Relaxed structures from a DFT study of interstitial Cl in GaAlAs2 (P-4m2)

They can include metastable forms and reference structures, such as a clean host or a free molecule. Learned potentials proposed many of the starting structures, and made any amorphous part.

A periodic cell (Al12As24ClGa12, charge +1), relaxed in r2SCAN:
49
Lattice="-4.0142 -8.0284 -5.6691 4.0142 -8.0284 5.6691 -8.0284 4.0142 5.6691" pbc="T T T"
Al -6.009 -6.118 -2.862
Al -1.938 -10.026 -2.73
As -5.981 -4.092 -1.525
As -1.995 -12.019 -1.358
As -6.06 -8.051 -1.388
As -1.984 -8.062 -1.316
As -2.091 -3.337 -0.833
Ga -7.989 -4.219 -0.172
Ga -4.062 -8.061 0.022
Ga -4.205 -4.06 0.136
Ga 0.102 -3.882 0.241
As -7.911 -2.242 1.208
As -0.033 -14.109 1.363
As -4.026 -10.056 1.445
As -8.035 -6.081 1.42
As 0.01 -10.031 1.463
As -4.029 -6.078 1.466
As -0.002 -5.991 1.463
As -4.029 -1.979 1.475
As 0.059 -1.879 1.582
Al -10.004 -2.604 2.445
Al -6.041 -10.071 2.838
Al -2.013 -10.038 2.84
Al 1.982 -9.808 2.875
Al -6.046 -6.067 2.857
Al -2.009 -6.034 2.868
Al 2.018 -5.923 2.854
Al -6.074 -2.055 2.859
Al -2.011 -2.023 2.897
Cl -9.334 -0.608 3.138
As -6.052 -12.104 4.205
As -6.038 -8.074 4.255
As -2.024 -8.046 4.26
As 1.977 -7.871 4.278
As -6.019 -4.054 4.256
As -2.004 -4.041 4.274
As -6.085 -0.026 4.272
Ga -4.04 -8.098 5.667
Ga -7.998 -8.025 5.706
Ga -0.031 -8.013 5.69
Ga -4.016 -4.054 5.685
Ga -7.973 -3.99 5.72
Ga -0.005 -4.034 5.706
Ga -4.06 -0.059 5.686
As -4.058 -6.065 7.095
As -0.021 -6.043 7.121
As -4.031 -2.05 7.098
Al -2.05 -6.072 8.494
Ga -4.033 -4.039 11.296

A periodic cell (Al24As48ClGa24, charge +1), relaxed in r2SCAN:
97
Lattice="8.0284 0 -11.3381 4.0142 12.0426 -5.6691 8.0284 4.0142 11.3381" pbc="T T T"
Al 10.044 10.058 -14.162
Al 10.066 6.057 -14.146
As 14.027 12.037 -12.762
As 10.015 12.067 -12.759
As 10.05 8.058 -12.739
Ga 8.032 0.013 -11.328
Ga 8.045 4.039 -11.318
Ga 8.03 8.04 -11.341
Ga 12.059 8.035 -11.331
Ga 12.016 12.055 -11.341
As 8.027 2.025 -9.911
As 8.035 6.046 -9.904
As 12.076 6.042 -9.861
As 8.014 10.046 -9.933
As 12.05 10.052 -9.929
As 16.056 14.023 -9.906
Al 14.092 10.128 -8.582
Al 10.032 1.981 -8.506
Al 6.024 6.043 -8.502
Al 10.041 6.041 -8.498
Al 10.027 10.024 -8.545
As 14.132 12.072 -7.156
As 6.008 4.035 -7.098
As 10.003 4.009 -7.114
As 6.017 8.044 -7.09
As 10.033 8.043 -7.092
As 5.991 12.04 -7.128
As 10.023 12.015 -7.138
As 14.072 8.261 -7.042
Ga 12.104 11.896 -5.848
Ga 4.012 4.034 -5.668
Ga 8 4.022 -5.675
Ga 4.017 8.046 -5.664
Ga 8.024 8.033 -5.677
Ga 12.036 8.062 -5.682
Ga 7.99 11.984 -5.743
Ga 11.862 4.004 -5.555
Ga 16.077 12.092 -5.649
As 12.167 13.875 -4.475
As 4.018 2.026 -4.252
As 8.032 2.024 -4.253
As 8.035 6.031 -4.254
As 8.032 10.033 -4.251
As 4.023 6.04 -4.244
As 12.059 6.077 -4.218
As 12.041 10.034 -4.248
As 4.016 10.052 -4.242
As 16.081 10.103 -4.212
As 16.057 14.099 -4.222
Al 10.061 13.491 -3.264
Al 6.025 2.002 -2.852
Al 10.028 2.045 -2.836
Al 6.029 6.03 -2.837
Al 10.029 6.035 -2.828
Al 14.067 6.061 -2.783
Al 6.022 10.031 -2.84
Al 10.034 9.974 -2.836
Al 14.051 10.045 -2.837
Al 14.025 14.041 -2.847
Al 2.09 2.083 -2.747
As 6.033 4.013 -1.437
As 10.046 4.044 -1.421
As 14.05 4.037 -1.409
As 2.058 4.08 -1.35
As 6.028 8.032 -1.422
As 10.05 8.006 -1.409
As 14.053 8.067 -1.388
As 10.032 11.967 -1.415
As 14.056 12.051 -1.429
Ga 4.077 4.044 0.033
Ga 8.026 3.996 -0.02
Ga 12.043 4.046 0.012
Ga 8.034 8.013 -0.01
Ga 12.047 8.059 0.025
Ga 8.002 12.039 -0.028
Ga 12.061 12.068 -0.02
As 3.956 1.95 1.337
As 8.008 6.026 1.44
As 12.032 6.051 1.438
As 8.065 10.038 1.38
As 12.044 10.08 1.429
As 12.019 14.077 1.416
Al 10.019 6.043 2.844
Al 14.043 6.038 2.836
Al 10.039 10.062 2.834
Al 14.038 14.044 2.814
Al 6.022 6.317 2.89
Al 10.035 14.072 2.854
Cl 6.721 3.412 3.151
As 10.039 8.055 4.247
As 9.98 4.034 4.259
As 10.039 12.063 4.255
As 5.953 4.722 4.826
Ga 12.017 4.026 5.66
Ga 8.064 8.122 5.694
Ga 8.147 4.181 5.912
As 8.106 6.202 7.242

A periodic cell (Al12As24ClGa12, charge +1), relaxed in r2SCAN:
49
Lattice="-4.0142 -8.0284 -5.6691 4.0142 -8.0284 5.6691 -8.0284 4.0142 5.6691" pbc="T T T"
Al -2.036 -10.103 -2.867
Al -5.98 -5.975 -2.852
As -1.876 -12.265 -1.671
As -2.016 -4.058 -1.455
As -6.029 -3.963 -1.451
As -2.05 -8.083 -1.438
As -6.032 -7.996 -1.445
Ga -0.033 -12.073 0.001
Ga -4.059 -7.754 -0.037
Ga -8.018 -4.027 -0.007
Ga -4.01 -3.909 -0.042
Cl -3.183 -10.763 0.46
As 0.012 -14.086 1.39
As -0.03 -10.044 1.421
As -0.015 -6.074 1.356
As -8.046 -6.041 1.399
As -4.051 -5.848 1.403
As -8.024 -2.034 1.41
As -3.996 -1.996 1.439
As -0.006 -2.046 1.385
As -4.093 -9.314 1.915
Al -2.025 -6.037 2.745
Al -6.052 -6.006 2.814
Al -10.034 -2.056 2.817
Al -6.02 -2.02 2.824
Al -1.969 -1.982 2.818
Al -6.184 -10.056 2.919
Al -1.922 -9.874 3.002
As -2.041 -4.053 4.135
As -6.015 -12.082 4.237
As 2.015 -8.098 4.221
As -6.038 -4.028 4.227
As -6.033 -0.015 4.223
As -6.027 -7.998 4.258
As -1.934 -7.893 4.359
Ga 0.016 -4.68 5.189
Ga -8.054 -4.055 5.63
Ga -4.002 -4.103 5.602
Ga -8.042 -0.037 5.635
Ga -4.03 -0.005 5.637
Ga -8.028 3.975 5.644
Ga -4.005 -8.045 5.685
Ga 0.072 -8.049 5.726
As -3.971 -2.084 6.958
As 0.018 -6.083 7.129
As -4.029 -6.041 7.077
Al -5.969 -2.211 8.318
Al -6.034 -6.076 8.48
Al -2.035 -6.044 8.482

A periodic cell (Al24As48ClGa24, charge +1), relaxed in r2SCAN:
97
Lattice="8.0284 0 -11.3381 4.0142 12.0426 -5.6691 8.0284 4.0142 11.3381" pbc="T T T"
Al 10.068 6.108 -14.15
Al 10.054 10.082 -14.166
As 14.041 12.06 -12.76
As 10.055 8.094 -12.733
As 10.035 12.089 -12.747
Ga 8.033 0.028 -11.327
Ga 8.048 4.058 -11.293
Ga 8.032 8.042 -11.342
Ga 12.065 8.072 -11.315
Ga 12.042 12.075 -11.332
As 8.025 2.035 -9.909
As 8.033 6.064 -9.887
As 8.031 10.052 -9.928
As 12.051 10.076 -9.903
As 16.034 14.048 -9.923
As 12.091 6.101 -9.842
Al 6.019 2.041 -8.499
Al 10.034 2.021 -8.501
Al 10.049 6.048 -8.485
Al 6.025 6.052 -8.485
Al 10.035 10.055 -8.511
Al 14.06 10.05 -8.506
As 6.009 4.045 -7.083
As 10.03 4.031 -7.092
As 6.013 8.08 -7.1
As 10.031 8.058 -7.088
As 5.987 12.088 -7.123
As 10.021 12.062 -7.113
As 14.054 12.062 -7.108
As 14.063 8.061 -7.046
Ga 16.098 12.147 -5.757
Ga 8.017 4.044 -5.673
Ga 12.026 3.994 -5.668
Ga 4.017 8.057 -5.673
Ga 8.019 8.06 -5.678
Ga 12.028 8.06 -5.666
Ga 12.033 12.044 -5.71
Ga 8.008 12.055 -5.706
As 12.017 6.026 -4.273
As 8.014 6.055 -4.259
As 8.018 10.066 -4.261
As 12.042 10.062 -4.252
As 12.035 14.034 -4.282
As 16.129 14.078 -4.312
As 3.983 2.038 -4.232
As 8.014 2.047 -4.25
As 4.018 6.054 -4.25
As 4.021 10.064 -4.248
As 16.074 10.276 -4.206
Al 14.111 13.896 -2.992
Al 10.025 10.043 -2.855
Al 9.996 13.995 -2.907
Al 6.008 2.034 -2.84
Al 10.013 2.024 -2.841
Al 6.02 6.044 -2.834
Al 10.012 6.033 -2.849
Al 6.024 10.056 -2.837
Al 14.044 10.061 -2.844
Al 13.887 6.021 -2.723
Al 2.114 2.196 -2.622
As 6.024 4.042 -1.418
As 10.034 4.034 -1.431
As 14.051 3.988 -1.416
As 10.034 8.04 -1.437
As 6.022 8.052 -1.423
As 14.06 8.075 -1.391
As 10.031 12.036 -1.429
As 14.044 12.025 -1.411
As 2.091 4.19 -1.273
Ga 8.03 4.016 -0.013
Ga 12.029 4.051 -0.006
Ga 8.029 8.049 -0.012
Ga 12.02 8.033 0.004
Ga 12.028 11.937 -0.004
Ga 8.021 12.045 -0.014
Ga 4.094 4.101 0.095
As 3.984 2.011 1.386
As 8.039 6.033 1.402
As 12.042 6.046 1.424
As 8.034 10.048 1.417
As 12.047 9.991 1.443
As 12.03 13.934 1.407
Al 10.02 6.008 2.822
Al 10.031 10.009 2.835
Al 10.011 14.048 2.8
Al 14.055 14.085 2.8
Al 6.085 6.064 2.862
As 10.165 3.848 4.018
As 5.953 3.971 4.155
As 10.071 12.043 4.202
As 10.005 8.017 4.285
Ga 8.037 3.375 5.188
Ga 12.032 4.015 5.661
Ga 12.032 8.053 5.68
Ga 8.007 8.347 5.704
Cl 8.845 5.291 6.175
As 7.961 6.749 7.63

A periodic cell (Al12As24ClGa12, charge -1), relaxed in r2SCAN:
49
Lattice="-4.0142 -8.0284 -5.6691 4.0142 -8.0284 5.6691 -8.0284 4.0142 5.6691" pbc="T T T"
Al -6.041 -6.034 -2.855
As -2.061 -12.029 -1.498
As -2.035 -7.972 -1.466
As -5.968 -4.008 -1.464
As -6.049 -8.012 -1.415
As -1.996 -3.987 -1.202
Ga -0.075 -12.035 -0.049
Ga -4.018 -8.015 -0.019
Ga -0.051 -7.963 -0.038
Ga -7.973 -4.037 -0.042
Ga -4.026 -3.994 0.086
Ga 0.024 -3.979 0.095
As -0.096 -14.134 1.375
As -4.033 -10.034 1.384
As -0.097 -9.93 1.361
As -8.031 -6.017 1.397
As -4.029 -6.034 1.437
As 0.007 -6.01 1.425
As -7.928 -2.093 1.396
As -4.003 -1.958 1.449
As 0.024 -1.955 1.436
Al -6.042 -10.036 2.779
Al -2.032 -10.008 2.802
Al -10.022 -5.971 2.827
Al -6.039 -6.024 2.819
Al -2.003 -6.002 2.813
Al 2 -6.035 2.824
Al -1.984 -1.973 2.827
Al -10.045 -1.912 2.81
Al -5.998 -2.002 2.858
As -6.04 -8.043 4.15
As -6.001 -12.013 4.238
As -1.973 -8.008 4.208
As 2.008 -8.05 4.2
As -6.031 -4.018 4.245
As -2.005 -3.987 4.2
As -6.055 0.033 4.242
Ga -3.966 -8.02 5.639
Ga 0.023 -8.016 5.645
Ga -3.993 -3.97 5.634
Ga -0.01 -4.009 5.637
Ga -4.051 0.011 5.661
As 0.001 -6.011 7.066
As -3.924 -5.916 7.061
As -4.043 -1.991 7.062
Cl -6.032 -8.017 7.229
Al -6.038 -6.082 8.473
Al -1.98 -5.974 8.495
Ga -4.036 -4.038 11.291

A periodic cell (Al12As24ClGa12, charge +1), relaxed in HSE06:
49
Lattice="-4.0142 -8.0284 -5.6691 4.0142 -8.0284 5.6691 -8.0284 4.0142 5.6691" pbc="T T T"
Al -2.054 -6.097 -2.843
Al -6.038 -5.998 -2.815
As -2.086 -8.087 -1.389
As -6.045 -8.013 -1.415
As -2.037 -4.165 -1.379
As -6.032 -4.001 -1.408
As -2.043 -11.271 -0.994
Ga -0.039 -8.04 -0.038
Ga -8.044 -4.019 -0.014
Ga -4.044 -3.994 0.036
Ga -4.086 -7.981 0.065
Ga -4.182 -11.833 0.21
Ga 0.077 -11.841 0.216
As -0.046 -14.018 1.408
As -0.069 -6.051 1.368
As -8.019 -6.047 1.378
As -8.069 -2.04 1.429
As -4.041 -1.988 1.447
As -0.074 -2.017 1.394
As -4.03 -5.982 1.469
As -4.135 -9.878 1.62
As 0.033 -9.883 1.594
Al -10.068 -5.925 2.659
Al -6.053 -6.021 2.849
Al -6.059 -2.024 2.831
Al -2.037 -10.005 2.905
Al -2.011 -6.044 2.867
Al -2.039 -1.99 2.859
Al -6.157 -10.014 2.957
As -6.049 -4.024 4.242
As -1.98 -4.012 4.231
As -6.053 -0.006 4.212
As -6.052 -12.068 4.257
As 1.983 -8.333 4.279
As -6.109 -7.985 4.304
As -2.046 -8.02 4.294
Cl 1.988 -5.489 4.355
Ga -4.001 -4.075 5.612
Ga -8.028 -0.01 5.648
Ga -4.064 -0.023 5.63
Ga -4.062 -8.057 5.687
Ga -0.035 -8.021 5.688
Ga 3.987 -8.026 5.664
As -4.004 -2.065 7.016
As -4.018 -6.053 7.079
As 0.007 -5.967 7.08
Al -6.052 -2.627 8.147
Al -5.968 -6.232 8.533
Al -2.011 -6.021 8.485

A periodic cell (Al12As24ClGa12, net moment 1 μB), relaxed in HSE06:
49
Lattice="-4.0142 -8.0284 -5.6691 4.0142 -8.0284 5.6691 -8.0284 4.0142 5.6691" pbc="T T T"
Al -6 -6.139 -2.875
As -5.938 -4.117 -1.54
As -1.983 -11.996 -1.363
As -6.057 -8.073 -1.394
As -1.968 -8.009 -1.315
As -2.087 -3.074 -0.556
Ga -7.943 -4.234 -0.179
Ga -4.051 -8.049 0.019
Ga 0.029 -12.071 0.052
Ga -4.164 -4.03 0.149
Ga 0.053 -3.921 0.209
As -7.911 -2.276 1.199
As -0.046 -14.169 1.329
As -4.014 -10.055 1.44
As -8.028 -6.092 1.419
As 0.018 -10.055 1.471
As -4.024 -6.071 1.473
As 0.014 -6.012 1.478
As -4.115 -1.965 1.543
As 0.091 -1.9 1.583
Al -9.992 -2.512 2.443
Al -6.032 -10.083 2.836
Al -2.001 -10.054 2.846
Al -2.017 -2.021 2.842
Al 1.994 -9.935 2.92
Al -6.041 -6.084 2.859
Al -9.951 -5.971 2.949
Al -2.001 -6.044 2.869
Al -6.138 -2.043 2.897
Cl -9.545 -0.453 2.938
As -6.028 -12.116 4.207
As 1.974 -7.895 4.228
As -6.033 -8.091 4.262
As -2.012 -8.056 4.262
As -6.018 -4.067 4.26
As -2.005 -4.028 4.252
As -6.118 -0.017 4.28
Ga -4.027 -8.121 5.681
Ga -0.008 -8.042 5.694
Ga -4.006 -4.067 5.681
Ga -7.963 -4.01 5.743
Ga -0.004 -4.028 5.689
Ga -4.07 -0.064 5.67
As -4.047 -6.07 7.088
As -0.011 -6.041 7.103
As -4.021 -2.054 7.088
Al -2.042 -6.075 8.481
Al -5.998 -1.902 8.528
Ga -4.047 -4.091 11.266

A periodic cell (Al12As24ClGa12, charge -1), relaxed in HSE06:
49
Lattice="-4.0142 -8.0284 -5.6691 4.0142 -8.0284 5.6691 -8.0284 4.0142 5.6691" pbc="T T T"
Al -6.041 -5.992 -2.874
As -2.028 -11.98 -1.469
As -5.962 -8.024 -1.476
As -5.975 -3.995 -1.47
As -1.999 -4.039 -1.476
As -1.991 -7.996 -1.217
Ga -4.012 -12.021 -0.018
Ga -0.049 -11.976 -0.038
Ga -7.961 -8.037 -0.045
Ga -7.971 -4.003 -0.038
Ga -3.982 -3.992 -0.027
Ga -4.021 -8.002 0.074
Ga 0.029 -7.993 0.084
As -0.086 -13.948 1.358
As -4.027 -10.036 1.438
As 0.016 -10.021 1.423
As -7.928 -6.091 1.393
As -4.007 -5.967 1.44
As 0.038 -5.971 1.431
As -0.079 -2.083 1.368
As -4.011 -1.992 1.403
As -7.936 -1.91 1.389
Cl -10.042 -4 1.545
Al -6.037 -10.032 2.819
Al -1.996 -10.014 2.814
Al -1.981 -5.977 2.81
Al -10.035 -5.922 2.807
Al -10.043 -2.064 2.798
Al -5.993 -1.951 2.827
Al -2.013 -2.025 2.806
Al -5.996 -6.02 2.852
As -6.032 -12.053 4.15
As -6.024 -8.029 4.249
As -2.004 -7.99 4.193
As 1.952 -8.009 4.168
As -6.048 -3.982 4.231
As -5.996 0.038 4.244
As -2.028 -4 4.253
Ga -3.989 -7.987 5.637
Ga -0.012 -8.021 5.635
Ga 3.943 -8.02 5.61
Ga -8.048 -0.022 5.618
Ga -4.044 -4.001 5.659
As -4.038 -6.006 7.062
As -0.018 -6.017 7.052
As -4.01 -1.993 7.059
Al -2.023 -6.018 8.448
Al -6.023 -6.035 8.496
Al -5.998 -1.951 8.495

A periodic cell (Al12As24ClGa12, charge +1), relaxed in DD-RSH-CAM:
49
Lattice="-4.0142 -8.0284 -5.6691 4.0142 -8.0284 5.6691 -8.0284 4.0142 5.6691" pbc="T T T"
Al -2.053 -6.1 -2.843
Al -6.04 -5.999 -2.815
As -2.089 -8.092 -1.395
As -6.043 -8.012 -1.419
As -2.035 -4.17 -1.381
As -6.032 -4.001 -1.415
As -2.043 -11.269 -1.001
Ga -0.04 -8.038 -0.039
Ga -8.042 -4.021 -0.014
Ga -4.045 -3.99 0.034
Ga -4.085 -7.984 0.066
Ga -4.181 -11.833 0.207
Ga 0.072 -11.841 0.216
As -0.046 -14.018 1.414
As -8.014 -6.05 1.384
As -0.07 -6.049 1.377
As -8.07 -2.039 1.431
As -0.077 -2.013 1.396
As -4.029 -5.979 1.47
As -4.041 -1.987 1.455
As -4.136 -9.88 1.63
As 0.034 -9.878 1.599
Al -10.068 -5.929 2.652
Al -6.049 -6.02 2.85
Al -6.062 -2.025 2.831
Al -2.036 -10.005 2.905
Al -2.013 -6.047 2.867
Al -2.039 -1.989 2.86
Al -6.16 -10.016 2.959
As -6.046 -4.023 4.239
As -1.978 -4.014 4.223
As -6.054 -0.005 4.204
As -6.05 -12.07 4.254
As 1.981 -8.334 4.277
As -6.115 -7.985 4.298
As -2.045 -8.021 4.29
Cl 1.989 -5.489 4.357
Ga -3.998 -4.076 5.612
Ga -8.026 -0.009 5.649
Ga -4.065 -0.022 5.628
Ga -4.064 -8.056 5.683
Ga -0.034 -8.02 5.69
Ga 3.988 -8.021 5.663
As -4.005 -2.061 7.02
As -4.018 -6.054 7.086
As 0.008 -5.964 7.083
Al -6.052 -2.624 8.151
Al -5.968 -6.236 8.534
Al -2.009 -6.02 8.484

A periodic cell (Al12As24ClGa12, net moment 1 μB), relaxed in DD-RSH-CAM:
49
Lattice="-4.0142 -8.0284 -5.6691 4.0142 -8.0284 5.6691 -8.0284 4.0142 5.6691" pbc="T T T"
Al -6.002 -6.143 -2.877
Al -1.922 -9.98 -2.715
As -5.936 -4.117 -1.553
As -1.979 -11.993 -1.365
As -6.057 -8.075 -1.398
As -1.967 -8.003 -1.314
As -2.089 -3.063 -0.561
Ga -7.939 -4.24 -0.183
Ga -4.051 -8.051 0.019
Ga 0.03 -12.073 0.055
Ga -4.167 -4.032 0.146
Ga 0.051 -3.92 0.208
As -7.909 -2.278 1.2
As -0.045 -14.172 1.337
As -4.014 -10.058 1.447
As -8.03 -6.095 1.429
As 0.018 -10.055 1.474
As -4.023 -6.072 1.476
As 0.013 -6.012 1.483
As -4.115 -1.97 1.55
As 0.092 -1.898 1.589
Al -9.989 -2.508 2.447
Al -6.033 -10.083 2.836
Al -2 -10.051 2.846
Al -2.016 -2.022 2.841
Al 1.994 -9.933 2.918
Al -6.039 -6.086 2.859
Al -2.002 -6.046 2.871
Al -6.141 -2.045 2.898
Cl -9.542 -0.452 2.943
As -6.026 -12.115 4.204
As 1.971 -7.89 4.218
As -2.006 -4.029 4.246
As -6.034 -8.092 4.257
As -2.012 -8.056 4.262
As -6.015 -4.07 4.255
As -6.124 -0.018 4.272
Ga -4.029 -8.121 5.684
Ga -0.005 -8.048 5.694
Ga -4.005 -4.069 5.681
Ga -7.959 -4.009 5.744
Ga -0.004 -4.027 5.687
Ga -4.074 -0.062 5.667
As -4.047 -6.072 7.096
As -0.012 -6.042 7.104
As -4.021 -2.052 7.089
Al -2.041 -6.074 8.481
Al -5.997 -1.896 8.526
Ga -4.05 -4.094 11.262

A periodic cell (Al12As24ClGa12, charge -1), relaxed in DD-RSH-CAM:
49
Lattice="-4.0142 -8.0284 -5.6691 4.0142 -8.0284 5.6691 -8.0284 4.0142 5.6691" pbc="T T T"
Al -6.046 -5.991 -2.872
As -2.025 -11.975 -1.477
As -5.96 -8.023 -1.483
As -5.981 -3.995 -1.473
As -1.998 -4.043 -1.484
As -1.992 -7.995 -1.222
Ga -4.011 -12.019 -0.021
Ga -0.049 -11.977 -0.038
Ga -7.96 -8.033 -0.047
Ga -7.975 -4.005 -0.035
Ga -3.982 -3.99 -0.03
Ga -4.023 -8.004 0.076
Ga 0.031 -7.99 0.084
As -0.089 -13.95 1.366
As -4.027 -10.039 1.446
As 0.016 -10.019 1.427
As -7.927 -6.091 1.402
As -4.007 -5.965 1.441
As 0.04 -5.972 1.44
As -0.08 -2.082 1.371
As -4.012 -1.994 1.41
As -7.936 -1.91 1.393
Cl -10.044 -4 1.538
Al 2.004 -10.05 2.829
Al -6.039 -10.034 2.819
Al -1.995 -10.014 2.815
Al -1.982 -5.977 2.811
Al -10.037 -5.917 2.803
Al -10.042 -2.068 2.794
Al -2.013 -2.026 2.807
Al -5.994 -1.95 2.828
Al -5.992 -6.021 2.855
As -6.03 -12.054 4.146
As -6.026 -8.032 4.245
As -2.001 -7.99 4.19
As 1.955 -8.009 4.164
As -6.046 -3.981 4.225
As -2.03 -4.001 4.249
As -5.997 0.04 4.24
Ga -3.99 -7.986 5.635
Ga -0.009 -8.023 5.637
Ga 3.946 -8.018 5.612
Ga -8.048 -0.024 5.618
Ga -4.045 -4.004 5.661
As -4.04 -6.009 7.071
As -0.019 -6.015 7.053
As -4.011 -1.991 7.061
Al -2.021 -6.018 8.447
Al -5.995 -1.95 8.497

A periodic cell (Al12As24ClGa12, charge -1), relaxed in HSE06:
49
Lattice="-4.0142 -8.0284 -5.6691 4.0142 -8.0284 5.6691 -8.0284 4.0142 5.6691" pbc="T T T"
Al -6.028 -6.039 -2.863
As -2.062 -12.023 -1.501
As -2.028 -7.966 -1.469
As -5.962 -4.01 -1.476
As -6.042 -8.014 -1.416
As -1.991 -3.982 -1.217
Ga -0.071 -12.034 -0.059
Ga -4.012 -8.007 -0.018
Ga -0.049 -7.962 -0.038
Ga -7.961 -4.022 -0.045
Ga -4.021 -3.988 0.074
Ga 0.029 -3.978 0.084
As -0.078 -14.126 1.368
As -4.033 -10.031 1.383
As -0.086 -9.934 1.358
As -8.024 -6.008 1.39
As -4.027 -6.022 1.438
As 0.016 -6.007 1.423
As -7.928 -2.077 1.393
As -4.007 -1.953 1.44
As 0.038 -1.957 1.431
Al -6.037 -10.032 2.779
Al -2.027 -10.006 2.795
Al -10.012 -5.965 2.826
Al -6.037 -6.018 2.819
Al -1.996 -6 2.814
Al -1.981 -1.963 2.81
Al -10.035 -1.908 2.807
Al -5.996 -2.006 2.852
As -5.996 -12.005 4.244
As 2.015 -8.053 4.193
As -6.032 -8.039 4.15
As -1.961 -8.009 4.199
As -6.024 -4.015 4.249
As -2.004 -3.976 4.194
As -6.048 0.032 4.231
Ga -3.957 -8.017 5.631
Ga 0.032 -8.006 5.642
Ga -3.989 -3.972 5.637
Ga -0.012 -4.006 5.635
Ga -4.044 0.013 5.659
As 0.003 -6.006 7.072
As -3.922 -5.924 7.058
As -4.038 -1.992 7.062
Cl -6.028 -8.014 7.214
Al -6.029 -6.079 8.467
Al -1.979 -5.965 8.496
Al -6.023 -2.021 8.496
Ga -4.034 -4.036 11.287

A periodic cell (Al12As24ClGa12, charge -1), relaxed in DD-RSH-CAM:
49
Lattice="-4.0142 -8.0284 -5.6691 4.0142 -8.0284 5.6691 -8.0284 4.0142 5.6691" pbc="T T T"
Al -6.045 -6.037 -2.853
As -2.058 -12.031 -1.498
As -2.035 -7.968 -1.474
As -5.97 -4.009 -1.472
As -6.045 -8.015 -1.418
As -1.994 -3.984 -1.22
Ga -0.071 -12.037 -0.043
Ga -4.015 -8.013 -0.017
Ga -0.052 -7.963 -0.038
Ga -7.973 -4.035 -0.04
Ga -4.028 -3.991 0.078
Ga 0.026 -3.98 0.092
As -0.095 -14.13 1.386
As -4.032 -10.031 1.392
As -0.096 -9.933 1.369
As -8.032 -6.017 1.406
As -4.03 -6.029 1.439
As 0.006 -6.011 1.434
As -7.929 -2.087 1.404
As 0.027 -1.955 1.442
As -4.003 -1.96 1.453
Al -6.041 -10.037 2.779
Al -2.033 -10.006 2.805
Al -10.022 -5.972 2.833
Al -6.038 -6.026 2.818
Al -2.006 -6.001 2.813
Al 2.001 -6.036 2.826
Al -1.983 -1.972 2.825
Al -10.043 -1.908 2.806
Al -5.997 -2.007 2.86
As -6.042 -8.045 4.147
As -6.002 -12.012 4.237
As 2.004 -8.053 4.19
As -1.974 -8.006 4.206
As -6.031 -4.022 4.241
As -2.006 -3.987 4.195
As -6.055 0.032 4.233
Ga -3.972 -8.021 5.639
Ga 0.024 -8.016 5.647
Ga -3.994 -3.975 5.637
Ga -0.011 -4.005 5.639
Ga -4.05 0.011 5.662
As 0 -6.01 7.07
As -3.922 -5.926 7.07
As -4.043 -1.992 7.068
Cl -6.031 -8.017 7.213
Al -6.037 -6.083 8.466
Al -1.977 -5.972 8.498
Ga -4.04 -4.035 11.289
